Relaxed structures from a DFT study of interstitial O in amorphous InGaZnO4 (cooled at 3 K/ps)

They can include metastable forms and reference structures, such as a clean host or a free molecule. Learned potentials proposed many of the starting structures, and made any amorphous part.

A periodic cell (Ga24In24O97Zn24), relaxed in r2SCAN:
169
Lattice="12.854 0 0 0 12.854 0 0 0 12.854" pbc="T T T"
O 0.288 7.848 0.082
In 6.069 11.839 0.4
O 12.547 2.378 0.489
O 5.123 2.804 0.646
In 11.686 11.609 0.748
O 10.01 0.023 0.794
Ga 11.919 4.09 0.798
Zn 1.398 6.162 0.814
O 1.79 12.804 0.75
O 10.557 9.917 0.899
Ga 1.772 8.872 0.988
O 7.874 10.823 0.991
O 10.332 7.156 1.07
Ga 11.709 8.495 1.128
In 3.664 0.977 1.218
In 5.525 6.006 1.21
O 7.419 6.86 1.175
O 0.364 10.139 1.245
O 2.46 2.728 1.405
O 7.89 2.694 1.431
Zn 9.732 1.8 1.491
Zn 8.616 4.569 1.644
O 3.457 5.304 1.635
In 7.083 8.885 1.667
O 0.125 5.148 1.807
O 2.923 10.163 1.756
O 10.461 3.671 1.87
O 5.518 0.378 2.022
In 0.785 1.611 2.057
O 4.933 7.861 2.091
O 1.812 7.498 2.32
O 12.515 12.631 2.447
O 5.787 10.445 2.46
In 6.012 2.649 2.6
Zn 9.011 10.929 2.574
In 1.438 11.386 2.613
Ga 4.288 9.48 2.731
O 6.122 4.787 2.795
Zn 2.861 3.934 3.05
Zn 3.462 6.734 3.034
O 11.921 8.239 3.039
O 2.353 0.373 3.116
O 8.682 8.943 3.082
In 10.005 7.078 3.2
O 10.273 1.285 3.386
O 8.713 5.452 3.409
In 0.338 6.361 3.547
Zn 6.12 12.083 3.537
O 4.141 2.564 3.657
O 0.051 2.615 3.763
In 11.061 3.663 3.926
O 10.541 11.054 3.948
O 7.991 12.129 3.914
Ga 11.364 12.745 3.87
Ga 7.008 5.724 4.124
Ga 3.562 0.988 4.345
O 1.83 5.038 4.278
O 11.393 5.688 4.31
O 6.81 2.075 4.414
O 0.563 10.414 4.396
O 3.69 9.306 4.458
Ga 11.58 9.5 4.483
O 6.783 7.509 4.632
In 8.643 1.343 4.654
O 4.587 12.36 4.736
O 4.088 6.308 4.754
Zn 8.352 8.543 4.99
O 10.323 8.076 5.166
Zn 1.925 9.191 5.205
Zn 0.757 2.015 5.407
O 1.113 7.414 5.431
Zn 8.934 11.383 5.445
O 12.27 0.274 5.462
O 9.951 2.955 5.527
In 4.956 7.998 5.656
O 2.463 1.239 5.8
O 6.671 4.942 5.755
Ga 2.565 5.93 5.809
Zn 6.33 3.051 5.962
Ga 4.058 11.274 6.108
O 9.304 0.209 6.265
O 11.647 10.076 6.313
Zn 11.2 6.769 6.417
In 0.318 11.477 6.392
Zn 11.049 1.437 6.527
O 8.575 9.806 6.51
O 5.304 9.993 6.467
O 2.32 10.655 6.586
O 0.271 7.532 6.662
O 3.355 7.312 7.033
O 4.888 2.667 7.138
O 0.014 2.451 7.159
Ga 3.528 1.511 7.278
O 1.705 5.14 7.273
O 11.4 5.061 7.303
Ga 6.862 5.832 7.339
O 7.603 2.709 7.547
In 9.557 3.946 7.532
O 6.214 7.624 7.466
Ga 10.273 9.642 7.471
O 4.018 12.552 7.538
Ga 0.131 4.262 7.693
O 8.621 5.801 7.721
In 6.841 9.791 7.781
Zn 8.381 0.879 7.894
O 10.175 2.016 8.066
O 10.34 7.979 8.22
O 6.987 11.971 8.186
Zn 1.572 7.085 8.297
O 10.204 11.128 8.527
O 0.581 12.035 8.454
O 2.541 2.28 8.561
O 5.726 5.137 8.664
In 4.553 7.017 8.737
In 2.37 10.842 8.825
In 6.012 2.956 8.914
Ga 5.332 12.303 8.886
In 0.712 1.458 9.021
Zn 8.829 7.016 9.232
O 2.03 8.825 9.159
Zn 2.696 4.078 9.358
O 0.577 3.913 9.535
O 2.994 5.989 9.648
O 4.352 10.896 9.592
Zn 8.54 11.51 9.566
O 5.184 1.097 9.663
O 7.574 9.724 9.683
O 9.827 3.89 9.773
O 8.69 0.68 9.87
Ga 10.047 2.021 9.911
Zn 11.317 7.858 9.928
O 11.78 1.048 9.999
O 0.19 6.841 9.985
In 11.633 11.562 9.986
O 7.211 6.986 10.297
O 4.839 8.254 10.439
O 12.052 9.57 10.488
O 2.035 0.579 10.555
O 6.815 3.506 10.738
Ga 3.747 1.271 10.823
Ga 0.381 5.217 10.847
Zn 6.384 5.365 10.768
O 3.587 3.095 10.922
O 9.961 6.786 10.914
In 0.999 8.682 10.982
Ga 6.684 8.685 10.957
Ga 10.027 4.919 11.221
Ga 3.995 9.807 11.216
O 2.216 10.652 11.161
O 9.749 11.499 11.237
Zn 3.433 6.708 11.432
O 9.967 1.94 11.841
O 12.591 12.235 11.839
Ga 9.102 0.255 11.941
Zn 11.912 1.354 11.928
O 11.762 4.725 11.913
Ga 1.637 12.239 11.9
O 1.84 5.3 12.023
O 4.921 5.6 12.112
O 4.29 0.162 12.245
O 5.581 10.068 12.153
O 7.308 0.4 12.308
O 2.813 8.4 12.259
O 8.05 8.611 12.289
In 6.886 2.406 12.421
Zn 9.129 10.169 12.457
O 8.771 5.073 12.574
Ga 8.882 6.973 12.709
In 3.453 3.984 12.771

A periodic cell (Ga24In24O97Zn24), relaxed in HSE06:
169
Lattice="12.854 0 0 0 12.854 0 0 0 12.854" pbc="T T T"
O 0.26 7.88 0.08
In 6.074 11.846 0.366
O 12.557 2.363 0.494
O 5.116 2.794 0.66
O 1.808 12.792 0.749
O 10.024 0.031 0.762
Ga 11.914 4.062 0.798
Zn 1.286 6.2 0.77
In 11.695 11.624 0.752
O 10.562 9.951 0.915
Ga 1.767 8.874 0.994
O 7.849 10.822 1.007
O 7.386 6.904 1.145
O 10.318 7.195 1.08
Ga 11.697 8.522 1.146
In 3.669 0.976 1.206
In 5.522 6.012 1.221
O 0.366 10.149 1.249
O 2.461 2.708 1.409
O 7.877 2.686 1.41
Zn 9.715 1.78 1.503
Zn 8.626 4.555 1.642
O 3.502 5.261 1.663
In 7.084 8.891 1.69
O 0.098 5.14 1.804
O 2.909 10.141 1.797
O 10.462 3.645 1.878
O 5.507 0.336 1.988
In 0.793 1.602 2.058
O 4.899 7.837 2.098
O 1.789 7.471 2.297
O 12.519 12.629 2.449
O 5.79 10.392 2.496
In 6.02 2.664 2.598
Zn 8.998 10.922 2.596
In 1.436 11.384 2.615
O 6.16 4.79 2.782
Ga 4.282 9.451 2.75
Zn 3.44 6.71 3.029
O 11.923 8.247 3.047
O 2.338 0.364 3.119
Zn 2.883 3.919 3.058
O 8.683 8.941 3.09
In 10.024 7.082 3.204
O 10.259 1.25 3.387
O 8.715 5.484 3.387
In 0.344 6.342 3.545
Zn 6.114 12.058 3.514
O 4.161 2.532 3.638
O 0.041 2.592 3.762
In 11.077 3.663 3.921
O 7.981 12.128 3.927
Ga 11.373 12.738 3.875
O 10.545 11.055 3.965
Ga 7.022 5.731 4.122
Ga 3.563 0.968 4.332
O 1.833 5.037 4.273
O 11.4 5.679 4.275
O 6.84 2.104 4.399
O 0.562 10.418 4.402
O 3.687 9.27 4.472
Ga 11.575 9.499 4.489
O 6.778 7.505 4.645
In 8.647 1.339 4.653
O 4.576 12.337 4.718
O 4.069 6.31 4.764
Zn 8.355 8.536 4.995
O 10.327 8.068 5.165
Zn 1.922 9.195 5.207
Zn 0.764 2.005 5.409
O 1.107 7.408 5.448
O 12.273 0.261 5.469
O 9.964 2.957 5.508
Zn 8.936 11.394 5.454
In 4.95 7.983 5.665
O 2.493 1.28 5.787
O 6.686 4.95 5.751
Ga 2.557 5.931 5.814
Zn 6.34 3.06 5.959
Ga 4.066 11.278 6.114
O 9.301 0.224 6.265
O 11.653 10.065 6.319
In 0.312 11.466 6.392
Zn 11.051 1.453 6.516
Zn 11.2 6.797 6.47
O 8.576 9.811 6.513
O 5.294 9.984 6.474
O 2.321 10.674 6.588
O 0.291 7.524 6.657
O 4.905 2.684 7.149
O 3.369 7.297 7.052
O 0.027 2.446 7.164
Ga 3.543 1.534 7.273
O 1.703 5.135 7.27
O 11.408 5.052 7.293
Ga 6.865 5.832 7.336
O 7.614 2.72 7.55
In 9.57 3.956 7.534
O 6.212 7.617 7.466
Ga 10.272 9.643 7.473
O 4.048 12.581 7.506
Ga 0.137 4.256 7.697
O 8.621 5.792 7.725
In 6.836 9.798 7.768
Zn 8.398 0.898 7.896
O 10.19 2.043 8.062
O 10.349 7.981 8.215
O 6.977 11.965 8.201
Zn 1.597 7.08 8.309
O 0.592 12.028 8.441
O 10.213 11.122 8.531
O 2.541 2.267 8.565
O 5.738 5.135 8.664
In 4.569 7.006 8.744
In 2.353 10.828 8.817
In 6.034 2.96 8.91
Ga 5.321 12.319 8.876
In 0.723 1.427 9.005
Zn 8.826 7.002 9.242
O 2.019 8.833 9.165
Zn 2.684 4.073 9.381
O 0.578 3.929 9.536
O 5.168 1.115 9.649
O 4.322 10.92 9.568
Zn 8.538 11.501 9.556
O 3.01 5.992 9.653
O 7.562 9.71 9.656
O 9.829 3.899 9.783
O 8.715 0.684 9.857
Ga 10.068 2.031 9.902
Zn 11.324 7.862 9.93
O 11.798 1.035 9.982
O 0.198 6.85 10.007
In 11.619 11.561 9.997
O 7.202 6.975 10.306
O 4.841 8.267 10.43
O 12.064 9.581 10.474
O 2.026 0.584 10.56
Ga 3.732 1.287 10.813
O 6.783 3.491 10.754
Zn 6.366 5.357 10.784
Ga 0.38 5.22 10.851
O 9.965 6.788 10.908
Ga 6.691 8.682 10.944
O 3.548 3.1 10.956
In 0.998 8.696 10.981
Ga 10.031 4.929 11.23
Ga 3.994 9.82 11.19
O 2.22 10.658 11.159
O 9.736 11.499 11.228
Zn 3.428 6.71 11.443
O 9.993 1.938 11.817
O 12.59 12.23 11.841
Ga 9.113 0.269 11.913
Zn 11.918 1.347 11.92
O 11.765 4.722 11.921
Ga 1.636 12.239 11.897
O 1.833 5.309 12.034
O 4.911 5.601 12.133
O 5.57 10.1 12.127
O 4.301 0.196 12.232
O 7.32 0.401 12.289
O 2.786 8.405 12.255
O 8.063 8.627 12.261
In 6.847 2.382 12.423
Zn 9.124 10.19 12.483
O 8.789 5.101 12.588
Ga 8.877 6.995 12.713
In 3.442 3.991 12.796

A periodic cell (Ga24In24O97Zn24, charge -1, net moment 1 μB), relaxed in r2SCAN:
169
Lattice="12.854 0 0 0 12.854 0 0 0 12.854" pbc="T T T"
In 3.51 3.969 0.013
O 0.237 7.872 0.122
In 6.062 11.714 0.447
O 12.546 2.311 0.555
O 5.176 2.744 0.613
O 1.839 12.693 0.771
Ga 11.962 4.04 0.864
Zn 1.512 6.051 0.947
O 10.595 9.885 0.894
In 11.791 11.559 0.889
Ga 1.73 8.841 1.022
O 7.823 10.606 0.971
O 9.938 12.65 1.003
O 10.302 7.102 1.135
In 3.698 0.929 1.176
O 2.51 2.634 1.248
O 7.387 6.999 1.169
Ga 11.673 8.433 1.208
O 7.927 2.604 1.315
In 5.488 6.132 1.263
Zn 9.755 1.719 1.468
O 0.369 10.102 1.472
Zn 8.622 4.475 1.563
O 2.965 10.121 1.607
O 10.438 3.618 1.811
O 3.46 5.354 1.764
O 0.192 5.056 1.898
O 5.566 0.36 1.997
In 7.044 8.868 2.045
In 0.901 1.683 2.133
O 4.932 7.997 2.079
O 1.722 7.449 2.325
Zn 9.064 11.098 2.425
In 6.095 2.61 2.526
O 12.651 12.673 2.504
O 5.804 10.518 2.633
O 6.096 4.772 2.715
In 1.626 11.417 2.691
Ga 4.225 9.672 2.832
O 2.534 0.486 3.076
Zn 3.444 7.022 3.089
O 11.81 8.223 3.151
O 8.759 9.003 3.225
O 8.693 5.362 3.302
In 10.007 6.989 3.331
O 10.305 1.33 3.384
Zn 3.391 4.347 3.543
Zn 6.129 12.207 3.625
O 4.316 2.69 3.704
In 0.374 6.235 3.708
O 12.834 2.47 3.837
O 8.038 12.193 3.811
Ga 11.486 0.007 3.903
In 11.021 3.542 3.889
O 10.605 11.149 3.866
Ga 7.029 5.646 4.039
O 3.337 10.956 4.146
O 11.382 5.536 4.215
O 7 2.241 4.329
O 3.55 8.684 4.291
Ga 11.703 9.667 4.317
Ga 3.646 1.141 4.374
O 6.664 7.459 4.427
O 0.572 10.44 4.408
In 8.707 1.312 4.72
O 1.735 4.626 4.687
O 3.95 6.032 4.688
Zn 8.218 8.461 5.044
O 4.865 12.758 5.013
Zn 1.849 9.101 5.223
O 1.207 7.308 5.303
Zn 8.967 11.326 5.288
Zn 1.095 2.835 5.379
O 9.915 7.622 5.363
O 12.204 0.165 5.579
O 10.016 2.91 5.605
O 2.481 1.496 5.748
O 6.735 4.904 5.685
In 4.943 7.805 5.66
Zn 6.329 2.997 5.919
Ga 2.422 5.993 5.922
Ga 3.975 11.322 5.939
O 11.603 9.85 6.217
O 9.262 0.092 6.261
O 5.182 9.936 6.295
In 0.248 11.377 6.428
Zn 11.257 1.531 6.541
O 8.518 9.83 6.456
O 2.247 10.542 6.613
Zn 10.449 6.553 6.787
O 4.947 2.57 7.128
O 3.527 7.126 7.109
O 0.109 2.588 7.151
Ga 3.516 1.496 7.261
Ga 6.962 5.761 7.264
O 6.328 7.571 7.357
Ga 10.189 9.606 7.409
O 7.65 2.632 7.526
O 11.295 5.032 7.545
O 1.504 5.368 7.462
O 3.845 12.495 7.529
In 9.538 3.77 7.645
In 6.729 9.837 7.652
O 8.702 5.733 7.763
Zn 8.425 0.755 7.866
Ga 0.061 4.315 7.89
O 10.272 1.871 8.105
O 6.886 11.943 8.13
O 10.202 7.994 8.294
O 5.83 5.005 8.518
O 10.203 11.064 8.511
O 0.547 11.975 8.48
O 2.562 2.257 8.592
Zn 1.798 6.949 8.587
In 4.813 6.854 8.825
In 2.364 10.761 8.764
Ga 5.237 12.274 8.829
In 6.056 2.891 8.894
In 0.729 1.399 8.987
O 1.915 8.768 9.152
Zn 8.701 7.063 9.32
Zn 2.706 3.994 9.526
O 5.151 1.059 9.64
O 7.481 9.66 9.556
O 4.321 10.839 9.56
Zn 8.502 11.418 9.558
O 0.594 3.873 9.676
O 3.158 5.889 9.714
O 8.648 0.577 9.825
O 9.78 3.688 9.891
Zn 11.304 7.778 9.931
O 11.835 0.973 10.04
Ga 10.053 1.825 9.964
In 11.617 11.492 10.003
O 0.196 6.779 10.088
O 6.969 6.91 10.164
O 4.774 8.232 10.435
O 12.01 9.501 10.476
O 2.008 0.577 10.604
O 6.826 3.415 10.743
Ga 3.74 1.235 10.839
O 9.953 6.667 10.834
Ga 6.63 8.69 10.924
O 3.635 3.056 10.999
Ga 0.37 5.182 10.986
Zn 6.556 5.265 11.016
In 0.953 8.66 11.03
O 2.186 10.614 11.127
Ga 9.999 4.856 11.233
Ga 3.951 9.781 11.215
O 9.724 11.387 11.236
Zn 3.478 6.704 11.475
O 10.021 1.677 11.927
O 12.576 12.146 11.9
Ga 1.634 12.188 11.916
Zn 12.025 1.288 11.953
O 11.719 4.689 11.994
O 8.192 8.487 11.958
Ga 9.138 0.045 12.104
O 1.873 5.284 12.092
O 5.572 10.026 12.097
O 4.347 0.102 12.216
O 4.958 5.582 12.189
O 7.335 0.225 12.322
O 2.767 8.36 12.252
In 6.855 2.21 12.359
O 8.633 5.102 12.511
Zn 9.156 10.011 12.475
Ga 8.86 6.981 12.788

A periodic cell (Ga24In24O97Zn24, charge -1, net moment 1 μB), relaxed in HSE06:
169
Lattice="12.854 0 0 0 12.854 0 0 0 12.854" pbc="T T T"
In 3.53 3.945 0.023
O 0.236 7.907 0.128
In 6.046 11.762 0.263
O 12.554 2.317 0.556
O 5.186 2.7 0.658
O 1.88 12.647 0.75
Ga 11.973 4.045 0.857
O 10.609 9.88 0.861
In 11.787 11.545 0.875
O 9.913 12.643 0.943
Zn 1.578 5.995 0.992
Ga 1.738 8.837 1.045
O 7.709 10.619 1.029
O 10.287 7.091 1.132
In 3.703 0.892 1.156
O 2.505 2.574 1.168
O 7.356 7.025 1.179
Ga 11.646 8.408 1.192
O 7.918 2.628 1.323
In 5.47 6.151 1.284
Zn 9.765 1.727 1.416
O 0.405 10.136 1.455
Zn 8.657 4.496 1.558
O 2.996 10.092 1.686
O 10.451 3.618 1.799
O 3.464 5.314 1.765
O 5.503 0.144 1.919
O 0.209 5.033 1.901
In 0.909 1.699 2.126
O 4.906 7.977 2.098
In 7.07 8.852 2.156
O 1.718 7.431 2.328
Zn 9.005 11.357 2.328
O 12.643 12.693 2.46
In 6.106 2.68 2.552
O 6.077 4.803 2.744
In 1.629 11.431 2.657
Ga 4.253 9.634 2.907
O 2.504 0.496 3.062
Zn 3.43 7.039 3.132
O 11.804 8.243 3.132
O 5.902 10.286 3.115
O 8.687 5.372 3.296
O 8.815 8.892 3.253
O 10.289 1.338 3.355
In 10.007 6.997 3.353
O 4.301 2.663 3.647
Zn 3.423 4.363 3.584
Zn 6.12 12.151 3.603
In 0.375 6.219 3.704
O 12.822 2.458 3.828
O 10.594 11.192 3.81
O 8.037 12.261 3.797
Ga 11.496 0.038 3.871
In 11.022 3.54 3.871
Ga 7.041 5.652 4.062
O 11.384 5.527 4.168
O 3.321 11.02 4.18
O 6.991 2.234 4.332
Ga 11.693 9.715 4.252
Ga 3.629 1.133 4.354
O 3.519 8.707 4.356
O 0.57 10.461 4.385
O 6.649 7.439 4.474
In 8.714 1.331 4.711
O 1.724 4.625 4.684
O 3.938 6.015 4.717
O 4.835 12.743 4.977
Zn 8.225 8.433 5.069
Zn 1.806 9.089 5.228
Zn 8.984 11.341 5.244
O 1.181 7.289 5.301
Zn 1.09 2.84 5.372
O 9.903 7.571 5.401
O 12.185 0.167 5.561
O 10.017 2.916 5.587
O 2.503 1.532 5.74
O 6.784 4.893 5.705
In 4.919 7.82 5.671
Zn 6.364 2.998 5.944
Ga 2.407 5.991 5.926
Ga 3.976 11.327 5.973
O 9.227 0.103 6.25
O 11.578 9.883 6.16
O 5.143 9.936 6.376
O 8.516 9.851 6.438
In 0.231 11.386 6.4
Zn 11.26 1.555 6.528
O 2.216 10.559 6.617
Zn 10.453 6.541 6.834
O 4.954 2.596 7.133
O 3.514 7.123 7.115
O 0.119 2.575 7.165
Ga 3.531 1.519 7.253
Ga 6.961 5.772 7.276
O 6.31 7.565 7.36
Ga 10.193 9.602 7.372
O 11.296 4.995 7.542
O 1.489 5.364 7.46
O 3.866 12.523 7.505
O 7.655 2.622 7.567
In 6.74 9.84 7.641
In 9.53 3.773 7.655
O 8.694 5.723 7.793
Zn 8.452 0.754 7.891
Ga 0.064 4.3 7.907
O 10.271 1.885 8.099
O 6.898 11.932 8.187
O 10.216 8.011 8.289
O 5.828 5.013 8.527
O 10.223 11.047 8.498
O 0.543 11.972 8.456
O 2.564 2.24 8.599
Zn 1.792 6.933 8.604
In 4.792 6.85 8.809
In 2.329 10.728 8.752
Ga 5.225 12.272 8.82
In 6.047 2.906 8.901
In 0.749 1.352 8.959
O 1.924 8.754 9.175
Zn 8.706 7.075 9.329
O 7.489 9.615 9.527
O 4.279 10.847 9.528
Zn 8.527 11.361 9.539
O 5.139 1.066 9.607
Zn 2.69 3.987 9.55
O 0.602 3.897 9.69
O 3.162 5.885 9.718
O 8.751 0.554 9.868
O 9.801 3.705 9.905
Zn 11.313 7.799 9.929
O 11.863 0.976 10.025
Ga 10.114 1.859 9.958
In 11.605 11.482 10.005
O 0.203 6.791 10.106
O 6.975 6.904 10.177
O 4.774 8.217 10.418
O 12.046 9.516 10.446
O 1.996 0.58 10.607
Ga 3.727 1.247 10.804
O 6.806 3.414 10.753
O 9.965 6.686 10.821
Ga 6.63 8.674 10.906
O 3.653 3.06 11.004
Ga 0.383 5.199 11.002
Zn 6.534 5.269 11.019
In 0.956 8.659 11.048
O 2.179 10.608 11.109
Ga 10.013 4.89 11.236
Ga 3.934 9.762 11.165
O 9.704 11.344 11.236
Zn 3.475 6.694 11.483
Zn 12.063 1.288 11.946
O 10.069 1.693 11.93
O 12.569 12.147 11.895
Ga 1.629 12.174 11.899
Ga 9.144 0.082 11.962
O 11.729 4.705 11.997
O 8.176 8.501 11.966
O 5.561 10.048 12.02
O 1.889 5.283 12.1
O 4.36 0.129 12.167
O 4.958 5.571 12.22
O 7.358 0.281 12.279
O 2.768 8.369 12.255
In 6.855 2.248 12.382
O 8.643 5.128 12.509
Zn 9.096 10.036 12.545
Ga 8.828 7.002 12.813

A periodic cell (Ga24In24O97Zn24, charge -1, net moment 1 μB), relaxed in HSE06:
169
Lattice="12.854 0 0 0 12.854 0 0 0 12.854" pbc="T T T"
In 3.527 3.943 0.011
O 0.207 7.917 0.117
In 6.072 11.742 0.384
O 12.549 2.297 0.562
O 5.195 2.746 0.628
O 1.866 12.652 0.763
Ga 11.968 4.024 0.866
O 10.58 9.911 0.911
In 11.786 11.568 0.887
Zn 1.582 5.966 1.001
Ga 1.697 8.818 1.031
O 7.79 10.62 0.966
O 9.945 12.663 0.973
O 7.348 7.017 1.144
O 10.28 7.132 1.149
In 3.702 0.904 1.168
O 2.506 2.583 1.185
Ga 11.652 8.452 1.215
O 7.928 2.612 1.327
In 5.476 6.119 1.274
Zn 9.758 1.711 1.479
O 0.353 10.113 1.481
Zn 8.653 4.474 1.575
O 2.933 10.079 1.65
O 10.455 3.604 1.829
O 3.464 5.315 1.767
O 0.201 5.022 1.906
O 5.562 0.323 1.961
In 7.033 8.871 2.029
In 0.911 1.683 2.131
O 4.917 7.968 2.087
O 1.708 7.418 2.322
Zn 9.053 11.072 2.431
In 6.098 2.624 2.535
O 12.652 12.68 2.492
O 6.08 4.781 2.74
O 5.802 10.469 2.676
In 1.614 11.416 2.667
Ga 4.226 9.633 2.83
O 2.525 0.475 3.066
Zn 3.429 7.035 3.117
O 11.793 8.24 3.153
O 8.732 9.012 3.214
O 8.671 5.4 3.29
In 10.013 6.99 3.335
O 10.311 1.32 3.391
Zn 3.434 4.361 3.586
Zn 6.133 12.184 3.594
O 4.307 2.667 3.666
In 0.378 6.209 3.707
O 12.846 2.463 3.833
O 8.042 12.195 3.807
Ga 11.496 0.003 3.9
In 11.044 3.53 3.892
O 10.614 11.153 3.87
Ga 7.021 5.658 4.056
O 11.383 5.527 4.179
O 3.343 10.987 4.156
O 7.002 2.235 4.33
O 3.554 8.723 4.322
Ga 11.718 9.683 4.31
Ga 3.644 1.129 4.359
O 0.585 10.45 4.408
O 6.648 7.457 4.458
In 8.71 1.312 4.702
O 1.733 4.629 4.689
O 3.94 6.029 4.709
Zn 8.215 8.466 5.032
O 4.856 12.741 4.98
Zn 1.843 9.093 5.231
O 1.198 7.301 5.285
Zn 8.971 11.34 5.29
Zn 1.106 2.837 5.381
O 9.895 7.601 5.354
O 12.2 0.156 5.581
O 10.017 2.913 5.59
O 2.511 1.518 5.742
O 6.744 4.913 5.704
In 4.928 7.814 5.665
Zn 6.358 3.005 5.932
Ga 2.409 5.998 5.925
Ga 3.995 11.326 5.961
O 11.613 9.856 6.21
O 9.244 0.112 6.252
O 5.186 9.939 6.323
In 0.254 11.38 6.42
Zn 11.261 1.549 6.53
O 8.525 9.834 6.455
O 2.249 10.555 6.616
Zn 10.433 6.558 6.802
O 4.96 2.587 7.138
O 3.514 7.138 7.106
O 0.117 2.584 7.16
Ga 3.533 1.511 7.258
Ga 6.948 5.768 7.286
O 6.303 7.566 7.367
Ga 10.199 9.608 7.402
O 7.656 2.648 7.548
O 11.293 5.018 7.524
O 1.483 5.377 7.454
O 3.87 12.515 7.507
In 9.542 3.778 7.652
In 6.743 9.836 7.65
O 8.691 5.728 7.772
Zn 8.443 0.776 7.869
Ga 0.057 4.31 7.898
O 10.279 1.892 8.099
O 6.883 11.93 8.147
O 10.212 8 8.286
O 10.215 11.058 8.508
O 0.563 11.97 8.464
O 2.555 2.245 8.587
O 5.826 5.018 8.557
Zn 1.774 6.936 8.607
In 4.78 6.87 8.809
In 2.348 10.735 8.759
Ga 5.231 12.271 8.823
In 6.06 2.89 8.9
In 0.744 1.362 8.97
O 1.906 8.763 9.162
Zn 8.711 7.047 9.332
Zn 2.689 3.985 9.545
O 7.475 9.656 9.548
O 4.291 10.848 9.544
Zn 8.508 11.414 9.546
O 5.14 1.059 9.62
O 0.596 3.901 9.681
O 3.156 5.89 9.712
O 8.684 0.575 9.819
O 9.795 3.697 9.898
Zn 11.309 7.789 9.93
O 11.854 0.963 10.02
Ga 10.075 1.836 9.954
In 11.606 11.493 10.008
O 0.2 6.789 10.11
O 6.978 6.915 10.176
O 4.776 8.231 10.426
O 12.026 9.516 10.453
O 2.008 0.579 10.613
Ga 3.741 1.234 10.831
O 6.808 3.413 10.75
O 9.968 6.666 10.826
Ga 6.635 8.685 10.914
O 3.644 3.051 10.998
Ga 0.377 5.194 11.004
Zn 6.47 5.266 10.955
In 0.948 8.671 11.038
O 2.186 10.611 11.12
Ga 10.015 4.864 11.242
Ga 3.945 9.774 11.196
O 9.72 11.388 11.232
Zn 3.458 6.697 11.481
Zn 12.035 1.285 11.944
O 10.046 1.683 11.903
O 12.574 12.144 11.902
Ga 1.63 12.178 11.907
O 11.732 4.687 12.004
O 8.197 8.491 11.956
Ga 9.15 0.064 12.072
O 1.884 5.277 12.1
O 5.563 10.044 12.072
O 4.365 0.118 12.205
O 4.94 5.578 12.205
O 2.749 8.361 12.249
O 7.351 0.261 12.303
In 6.865 2.235 12.376
O 8.684 5.111 12.54
Zn 9.143 10.026 12.485
Ga 8.844 6.985 12.799
